Relaxed structures: amorphous Ge27Se59Te14

A learned potential made each cell by melting and quenching, and DFT then relaxed it at 0 K.

A cell of the glass, with its volume free (Ge27Se59Te14), relaxed in r2SCAN+rVV10:
100
Lattice="14.628 0 0 0 14.628 0 0 0 14.628" pbc="T T T"
Se 8.556 8.113 0.039
Ge 2.756 10.609 0.222
Te 6.372 10.674 0.444
Se 11.128 11.339 0.412
Ge 0.848 4.028 0.568
Se 4.433 12.287 0.645
Ge 12.471 2.32 0.904
Te 11.321 6.012 0.896
Se 5.613 6.206 0.899
Se 0.117 1.857 1.244
Se 11.849 0.097 1.872
Ge 7.214 7.589 1.996
Se 0.402 5.747 2.087
Se 2.498 9.436 2.275
Se 11.578 3.941 2.398
Se 13.75 8.943 2.383
Se 5.704 0.454 2.588
Se 6.427 9.647 2.849
Ge 10.883 11.348 2.801
Se 1.854 13.454 2.792
Ge 11.883 7.604 2.963
Se 8.794 2.063 3.102
Se 2.893 3.423 3.282
Se 10.056 9.169 3.267
Se 8.969 12.69 3.343
Ge 10.076 0.14 3.575
Se 8.311 6.235 3.625
Ge 2.454 11.301 3.707
Ge 3.964 14.02 3.784
Se 12.789 12.163 3.977
Ge 1.064 4.693 4.122
Ge 6.876 1.493 4.419
Ge 13.716 10.028 4.504
Se 4.567 11.905 4.617
Te 4.063 6.704 4.873
Se 14.056 3.174 5.002
Se 6.092 3.625 5.114
Te 12.566 6.319 5.131
Ge 3.88 2.824 5.324
Se 1.521 6.757 5.284
Se 1.152 10.555 5.542
Se 11.346 0.367 5.564
Te 8.51 7.715 5.75
Se 3.929 0.514 5.851
Se 7.559 0.239 6.348
Se 9.616 3.808 6.257
Te 12.357 8.855 6.409
Se 0.843 14.472 6.489
Ge 9.579 1.483 6.734
Ge 0.655 2.229 6.821
Se 5.972 9.887 6.834
Se 2.628 3.619 7.147
Ge 5.121 7.661 7.064
Te 10.678 11.473 7.122
Se 7.101 6.356 7.358
Te 13.601 13.334 7.811
Se 9.534 9.478 8.3
Se 3.143 11.855 8.259
Ge 10.58 3.876 8.459
Te 13.057 4.764 8.621
Ge 4.728 10.157 8.823
Se 14.184 2.543 8.932
Se 3.692 7.997 8.943
Se 10.271 1.574 9.009
Se 6.304 3.468 9.019
Se 8.783 13.14 9.089
Se 3.43 0.872 9.194
Ge 8.462 10.91 9.864
Se 9.622 5.447 9.965
Se 0.036 13.527 10.108
Ge 1.76 11.885 10.195
Ge 4.503 2.655 10.335
Se 0.754 9.751 10.333
Se 7.146 14.196 10.549
Se 3.083 4.523 10.746
Ge 7.589 4.5 10.74
Se 6.274 10.327 10.687
Se 11.349 9.03 10.983
Ge 3.112 0.237 11.462
Se 6.488 6.403 11.671
Se 9.754 10.707 11.879
Se 3.228 12.557 11.954
Se 1.109 1.237 12.251
Se 7.894 2.78 12.322
Se 4.947 1.47 12.379
Ge 1.916 3.452 12.487
Ge 0.194 9.458 12.637
Te 7.412 12.975 12.746
Te 12.297 14.312 12.674
Se 12.604 8.513 12.876
Te 11.492 2.275 13.115
Se 14.553 4.633 13.079
Te 3.744 8.947 13.126
Se 1.576 7.616 13.276
Ge 7.323 6.222 13.867
Se 0.543 11.279 14.144
Te 8.956 4.185 14.186
Se 3.096 3.687 14.539
Se 8.491 14.5 14.502
Ge 10.696 13.612 14.56

A cell of the glass, with its volume free (Ge27Se59Te14), relaxed in r2SCAN+rVV10:
100
Lattice="14.7532 0 0 0 14.7532 0 0 0 14.7532" pbc="T T T"
Se 10.511 9.831 0.026
Te 0.179 2.413 0.228
Te 4.569 14.651 0.418
Se 6.949 11.441 0.497
Se 6.192 4.109 0.87
Te 13.015 6.018 0.976
Se 11.896 0.29 1.201
Se 14.232 11.741 1.373
Se 3.345 12.73 1.515
Ge 1.056 13.539 1.542
Ge 8.295 3.578 1.887
Ge 12.499 13.025 2.379
Se 2.976 5.619 2.555
Ge 4.752 4.017 2.725
Se 8.174 1.345 2.788
Se 3.342 2.051 2.829
Se 10.586 11.707 2.783
Se 12.065 7.331 2.943
Se 1.376 8.806 3.057
Se 5.352 8.768 3.114
Te 10.65 1.134 3.268
Se 8.592 5.417 3.362
Se 0.55 0.126 3.454
Ge 3.359 7.636 3.697
Ge 10.827 5.738 4.163
Te 7.008 12.296 4.246
Se 13.429 13.766 4.455
Ge 5.189 10.516 4.736
Se 5.852 3.707 4.804
Se 11.987 3.726 4.754
Se 3.094 11.625 4.943
Ge 3.901 2.339 5.111
Te 10.34 12.915 5.083
Ge 1.788 9.671 5.223
Se 4.331 0.205 6.039
Se 10.271 7.039 6.097
Se 3.047 7.818 6.073
Se 2.351 3.725 6.238
Se 13.428 4.811 6.28
Se 14.517 10.12 6.342
Se 9.869 10.92 6.683
Ge 7.556 11.53 6.674
Se 5.911 9.821 6.918
Se 0.757 13.705 7.051
Se 9.08 3.464 7.331
Se 6.616 6.502 7.275
Ge 11.904 6.126 7.508
Ge 2.815 14.555 7.828
Ge 0.62 11.552 8.039
Se 9.633 14.204 8.019
Se 5.748 2.586 8.087
Ge 3.524 3.418 8.277
Ge 7.133 4.473 8.32
Se 13.518 7.524 8.538
Te 7.163 13.394 8.522
Se 2.762 10.706 8.642
Se 12.11 1.819 8.712
Ge 9.715 1.691 8.8
Se 2.274 1.656 9.272
Ge 7.243 7.62 9.346
Te 9.303 8.956 9.374
Te 4.012 12.79 9.356
Se 10.843 5.267 9.495
Se 3.355 5.4 9.521
Se 13.698 11.153 9.666
Se 5.27 8.662 10.21
Ge 12.66 6.402 10.454
Ge 12.501 0.396 10.556
Se 7.328 5.34 10.632
Te 10.841 12.992 10.737
Se 0.03 14.689 10.736
Se 8.419 1.739 10.789
Se 1.474 8.448 10.959
Se 13.977 4.526 11.135
Ge 4.938 4.914 11.233
Ge 14.344 12.47 11.56
Se 8.09 11.34 11.806
Se 5.098 2.647 11.887
Se 12.419 8.072 12.113
Ge 9.783 0.32 12.157
Te 2.643 2.272 12.294
Ge 5.433 8.235 12.542
Se 1.743 12.145 12.498
Se 11.817 1.462 12.572
Ge 14.699 7.645 12.614
Ge 2.079 9.81 12.804
Se 5.066 13.884 12.789
Se 0.317 5.348 13.046
Te 12.23 12.034 13.033
Se 4.292 6.206 13.086
Ge 7.131 12.861 13.376
Se 7.546 7.901 13.529
Se 4.296 9.994 13.646
Ge 8.452 10.102 13.89
Te 10.818 5.824 14.091
Se 8.705 14.523 14.147
Se 0.589 0.018 14.303
Se 0.661 8.852 14.48
Te 9.873 3.327 14.622
Se 2.561 3.269 14.697

A cell of the glass, with its volume free (Ge27Se59Te14), relaxed in r2SCAN+rVV10:
100
Lattice="14.6503 0 0 0 14.6503 0 0 0 14.6503" pbc="T T T"
Ge 8.527 5.534 0.002
Se 11.484 7.854 0.168
Se 1.64 4.208 0.364
Se 13.047 4.056 0.517
Te 4.209 4.196 0.469
Se 5.773 9.627 0.498
Ge 6.235 7.326 0.787
Te 0.594 0.723 0.987
Se 8.094 3.454 1.036
Te 4.947 0.731 1.52
Ge 12.731 6.239 1.467
Se 5.573 12.876 1.53
Se 8.419 7.077 1.793
Se 0.127 7.33 1.937
Se 4.684 6.083 2.13
Te 11.219 13.868 2.271
Te 13.355 3.497 3.054
Te 11.328 5.379 3.465
Se 8.287 10.924 3.52
Ge 6.824 12.82 3.542
Te 13.489 12.992 3.592
Te 1.835 10.559 3.651
Se 1.721 1.682 3.819
Se 12.63 10.62 3.915
Te 3.137 14.214 3.889
Se 7.807 0.253 4.006
Se 5.409 8.45 4.109
Se 5.345 3.439 4.322
Ge 10.046 14.252 4.528
Se 2.015 5.278 4.584
Ge 3.059 3.21 5.087
Ge 6.625 10.218 5.099
Se 10.784 1.774 5.222
Te 3.185 8.839 5.256
Se 1.598 12.483 5.295
Se 5.432 12.227 5.406
Se 10.406 8.497 5.452
Se 14.255 7.589 5.624
Se 8.063 5.893 5.904
Ge 11.354 10.816 5.884
Se 6.412 2.686 6.25
Se 13.27 3.948 6.215
Ge 0.462 5.45 6.341
Se 10.206 12.778 6.465
Se 14.061 14.578 6.887
Ge 12.355 7.916 6.98
Ge 8.626 7.848 7.092
Se 2.852 2.51 7.315
Se 7.188 9.689 7.342
Ge 6.584 4.763 7.408
Se 4.638 6.106 7.429
Ge 13.259 1.993 7.734
Te 10.62 1.889 7.757
Se 12.466 10.136 7.887
Te 11.501 5.877 8.329
Ge 3.193 4.545 8.47
Se 1.161 5.777 8.587
Se 2.647 13.921 8.567
Se 5.757 1.031 9.127
Ge 0.429 14.519 9.066
Se 2.511 10.14 9.271
Te 9.582 7.501 9.446
Se 7.511 4.408 9.587
Se 5.527 12.439 9.609
Se 14.583 2.144 9.715
Se 9.149 11.006 9.866
Ge 5.831 2.93 10.461
Se 14.001 12.956 10.514
Ge 4.025 14.485 10.555
Se 3.695 4.014 10.724
Se 1.583 8.489 10.703
Ge 4.279 10.68 10.738
Se 8.774 14.644 10.652
Ge 7.644 12.562 10.874
Se 5.702 8.864 11.19
Se 12.152 9.086 11.176
Se 9.365 3.377 11.939
Ge 10.292 10.448 11.869
Se 1.266 1.287 12.151
Se 12.062 1.215 12.305
Ge 14.074 14.505 12.321
Ge 10.286 14.312 12.515
Se 14.416 6.526 12.633
Se 3.202 11.488 12.713
Se 5.908 2.168 12.753
Ge 1.845 9.538 12.86
Se 8.96 8.851 13.015
Ge 6.83 9.873 13.04
Te 10.56 5.401 13.059
Se 7.07 12.234 13.125
Ge 13.176 8.462 13.227
Se 11.224 12.204 13.166
Se 6.631 6.22 13.367
Ge 8.127 2.28 13.641
Se 14.52 10.244 14.004
Se 2.971 7.961 14.284
Se 8.905 0.18 14.401
Se 2.88 0.717 14.416
Se 14.235 13.395 14.443
Ge 1.157 6.491 14.61

A cell of the glass, with its volume free (Ge27Se59Te14), relaxed in r2SCAN+rVV10:
100
Lattice="14.727 0 0 0 14.727 0 0 0 14.727" pbc="T T T"
Se 10.878 3.35 0.109
Ge 10.168 8.28 0.08
Se 13.007 13.054 0.104
Se 12.1 6.886 0.247
Se 8.125 11.567 0.344
Ge 12.83 10.685 0.373
Ge 0.569 12.444 0.352
Se 8.001 7.319 0.554
Se 6.755 3.655 0.964
Se 1.977 14.075 1.318
Se 13.222 1.181 1.427
Ge 6.41 14.404 1.373
Te 3.238 5.128 1.485
Ge 11.277 5.147 1.649
Se 10.86 10.095 1.552
Se 0.17 10.42 1.569
Se 5.398 1.888 1.726
Ge 14.225 3.262 1.993
Se 4.983 10.203 1.958
Ge 0.352 0.397 2.708
Te 10.454 14.377 2.991
Te 7.227 9.752 3.096
Te 9.238 5.634 3.2
Se 1.306 2.506 3.317
Se 12.83 4.565 3.347
Se 4.847 5.708 3.411
Se 1.241 7.128 3.446
Se 9.075 3.096 3.576
Te 8.018 14.046 4.139
Se 3.385 12.474 4.638
Te 14.232 13.588 4.598
Ge 3.232 6.847 4.696
Se 12.56 7.542 4.98
Te 12.036 0.374 5.162
Se 5.652 2.295 5.197
Te 7.431 11.515 5.157
Se 4.225 8.92 5.346
Ge 0.136 7.947 5.381
Se 0.298 10.309 5.489
Se 11.523 11.378 5.507
Ge 7.855 3.101 5.64
Ge 2.606 10.571 5.861
Se 9.232 8.385 6.006
Ge 11.46 9.15 6.323
Se 7.309 5.278 6.461
Se 2.605 5.526 6.575
Se 11.198 4.755 6.747
Ge 3.778 13.309 6.817
Se 2.748 0.709 6.929
Se 8.919 1.536 7.069
Ge 9.407 6.261 7.055
Ge 5.011 1.375 7.284
Se 1.185 7.192 7.408
Se 5.969 13.911 7.557
Ge 11.868 11.796 7.825
Se 6.024 7.865 8.034
Se 2.866 11.494 8.073
Ge 10.338 3.082 8.229
Se 13.728 13.2 8.333
Se 12.345 1.852 8.596
Se 12.133 9.528 8.568
Se 9.938 12.945 8.559
Te 5.951 10.378 8.789
Se 5.149 3.014 8.967
Te 0.933 3.118 9.355
Se 9.694 6.573 9.376
Ge 7.669 7.716 9.764
Se 8.299 9.988 9.832
Se 9.453 3.508 10.396
Se 0.782 9.174 10.429
Ge 13.37 2.879 10.52
Ge 10.769 14.011 10.538
Te 3.074 8.026 10.566
Se 13.149 13.456 10.581
Se 3.441 14.339 10.583
Te 8.783 1.086 10.752
Ge 4.075 1.906 10.795
Se 7.059 12.929 11.34
Se 2.302 3.315 11.5
Se 12.751 4.968 11.521
Se 6.697 6.596 11.638
Ge 5.214 14.131 12.166
Se 13.238 1.522 12.479
Se 10.507 12.602 12.476
Se 5.643 1.712 12.557
Te 2.215 6.423 12.591
Se 9.655 8.999 12.585
Ge 0.567 9.747 12.728
Se 5.541 9.653 12.886
Se 12.91 9.658 12.948
Se 1.425 11.957 12.913
Ge 7.449 8.276 13.152
Ge 8.4 13.186 13.339
Ge 12.836 3.637 13.489
Te 5.123 5.021 14.229
Se 4.553 13.155 14.25
Se 1.706 8.316 14.253
Se 8.091 0.508 14.465
Se 14.714 4.474 14.722
Ge 5.848 11.15 14.671

A cell of the glass, with its volume free (Ge27Se59Te14), relaxed in r2SCAN+rVV10:
100
Lattice="14.6852 0 0 0 14.6852 0 0 0 14.6852" pbc="T T T"
Se 13.759 4.7 0.049
Se 4.6 3.115 0.105
Ge 1.02 6.053 0.14
Se 8.111 9.868 0.059
Te 9.368 4.883 0.484
Ge 10.616 0.049 0.786
Se 0.476 8.243 0.825
Se 8.364 0.787 1.046
Se 6.138 6.94 1.114
Te 6.627 11.668 1.062
Se 2.546 11.965 1.104
Ge 3.618 1.237 1.187
Ge 4.348 10.389 1.218
Se 11.736 1.976 1.562
Se 2.673 5.432 1.737
Ge 8.025 8.21 1.787
Se 12.186 9.597 1.892
Ge 9.485 2.697 1.964
Se 9.999 6.823 1.972
Se 10.389 12.835 2.134
Se 5.176 14.569 2.348
Se 14.194 13.397 2.351
Ge 12.435 11.83 2.774
Se 2.044 1.638 2.901
Se 3.736 9.174 3.166
Ge 1.396 12.151 3.164
Te 6.097 5.698 3.377
Te 1.559 6.191 3.939
Se 7.654 9.268 3.923
Se 0.38 10.156 3.986
Ge 3.602 0.284 4.112
Se 8.635 2.988 4.177
Ge 5.589 8.11 4.189
Se 7.998 13.516 4.529
Se 13.978 2.939 4.825
Se 11.383 0.338 4.866
Se 2.561 13.053 5.036
Se 11.74 11.573 5.067
Ge 9.109 0.858 5.151
Te 11.821 9.043 5.31
Se 2.901 4.536 5.374
Se 5.247 1.132 5.583
Te 1.462 9.743 6.248
Ge 12.362 1.973 6.302
Ge 1.016 3.494 6.414
Se 7.059 5.117 6.443
Se 4.674 8.274 6.38
Te 9.66 5.946 6.923
Ge 7.925 13.305 6.888
Se 5.899 12.103 7.031
Se 13.775 0.412 7.532
Se 8.441 0.884 7.463
Te 14.406 5.45 7.508
Ge 6.335 7.088 7.542
Te 8.276 8.832 7.492
Se 1.879 1.616 7.642
Te 4.292 2.408 7.612
Te 13.3 8.84 7.638
Se 9.839 11.983 7.569
Te 10.736 3.526 7.75
Te 0.534 11.562 8.106
Se 2.646 12.952 8.476
Se 11.574 7.246 8.838
Se 1.445 6.448 9.084
Se 6.08 11.075 9.129
Se 7.386 3.523 9.466
Se 5.329 6.89 9.676
Ge 9.603 8.363 9.68
Ge 13.122 0.069 9.791
Ge 3.875 11.518 9.944
Ge 10.133 12.232 9.89
Se 11.477 1.643 10.284
Se 12.455 12.513 10.345
Se 2.852 9.42 10.389
Ge 7.036 5.588 10.604
Se 8.58 13.767 10.864
Se 13.815 4.015 10.954
Se 2.859 2.878 11.059
Ge 0.421 6.024 11.232
Se 9.875 10.211 11.153
Se 0.278 0.162 11.278
Se 8.952 6.777 11.334
Ge 7.174 2.732 11.709
Se 13.405 7.63 11.824
Ge 10.188 0.511 11.902
Ge 0.633 2.461 11.898
Se 5.895 0.761 11.967
Se 4.04 12.35 12.153
Ge 2.78 10.368 12.578
Se 9.316 2.564 12.726
Se 6.307 4.727 12.693
Ge 3.974 1.862 12.848
Se 2.231 6.052 12.751
Se 0.526 11.065 12.921
Se 11.457 13.912 13.421
Ge 14.084 9.089 13.593
Se 2.655 0.197 13.942
Se 3.992 8.936 14.024
Se 11.94 9.994 14.286
Te 0.409 2.541 14.512

A cell of the glass, with its volume free (Ge27Se59Te14), relaxed in r2SCAN+rVV10:
100
Lattice="14.5091 0 0 0 14.5091 0 0 0 14.5091" pbc="T T T"
Te 11.448 10.963 0.109
Se 6.485 5.28 0.232
Se 0.162 9.318 0.344
Te 4.643 10.082 0.927
Ge 2.201 1.457 1.021
Ge 7.169 9.436 1.003
Se 12.718 5.514 1.249
Se 2.066 6.045 1.196
Se 7.085 1.419 1.335
Se 0.799 12.322 1.309
Se 9.762 4.265 1.554
Ge 0.282 4.453 1.63
Ge 7.503 3.68 1.701
Se 8.554 11.162 1.983
Se 3.604 2.791 2.28
Ge 0.682 14.5 2.284
Se 12.967 0.933 2.398
Se 7.869 7.671 2.428
Se 4.73 13.495 2.839
Se 11.564 8.444 3.01
Te 1.202 8.469 3.063
Ge 5.423 1.379 3.25
Ge 9.361 9.307 3.265
Te 10.41 2.788 3.521
Te 3.778 9.462 3.53
Se 6.679 4.41 3.813
Se 0.25 4.114 4.012
Te 0.792 11.038 4.338
Ge 13.887 1.859 4.409
Se 8.167 13.893 4.48
Se 1.133 0.234 4.615
Se 12.842 11.722 4.646
Ge 5.896 13.204 4.849
Ge 8.642 3.862 5.089
Ge 11.838 9.62 5.056
Se 9.541 10.029 5.535
Te 5.998 7.537 5.552
Se 5.971 10.915 5.671
Se 4.143 5.836 5.811
Se 12.009 1.398 5.933
Se 9.658 5.876 5.871
Se 13.061 8.234 6.55
Se 2.9 12.974 6.573
Se 2.534 9.18 6.656
Te 4.896 0.051 6.811
Te 8.834 0.259 6.752
Se 7.684 2.527 6.864
Ge 4.062 10.972 7.126
Se 1.813 2.404 7.16
Te 7.785 6.686 7.444
Ge 3.401 7.178 7.623
Se 11.67 11.655 8.057
Ge 12.482 1.773 8.28
Ge 12.586 9.496 8.498
Se 1.494 6.199 8.661
Se 0.809 11.532 8.727
Se 13.953 14.425 8.746
Se 4.704 3.718 8.829
Ge 2.351 4.012 8.839
Se 12.866 4.102 8.787
Se 7.853 10.991 8.771
Te 10.441 4.716 9.113
Ge 1.355 1.169 9.163
Se 5.118 7.623 9.256
Se 4.57 10.967 9.469
Ge 10.067 10.848 9.631
Se 10.734 0.984 9.743
Se 0.053 9.572 9.842
Se 10.854 8.617 9.865
Se 7.056 0.155 10.021
Ge 2.59 12.101 10.193
Se 3.084 14.412 10.192
Ge 5.12 5.499 10.291
Ge 7.617 12.414 10.646
Se 1.277 2.99 10.691
Se 7.395 5.432 10.993
Ge 10.526 2.988 11.116
Se 9.796 12.221 11.55
Se 3.571 5.376 12.085
Ge 6.864 0.878 12.239
Te 13.594 13.867 12.211
Se 14.198 6.263 12.259
Te 3.062 7.903 12.305
Se 5.927 11.989 12.281
Se 2.283 11.269 12.398
Se 5.125 2.48 12.484
Se 12.361 2.965 12.667
Ge 6.888 4.02 12.825
Se 8.737 2.366 12.924
Se 10.182 6.024 13.008
Se 13.162 10.039 13.015
Se 7.883 9.065 13.233
Ge 12.36 5.266 13.42
Se 10.129 8.578 13.506
Ge 1.271 13.148 13.589
Se 3.136 0.134 13.805
Se 6.911 13.545 13.759
Ge 1.064 7.32 13.891
Te 11.887 13.794 14.275
Se 0.661 2.904 14.396
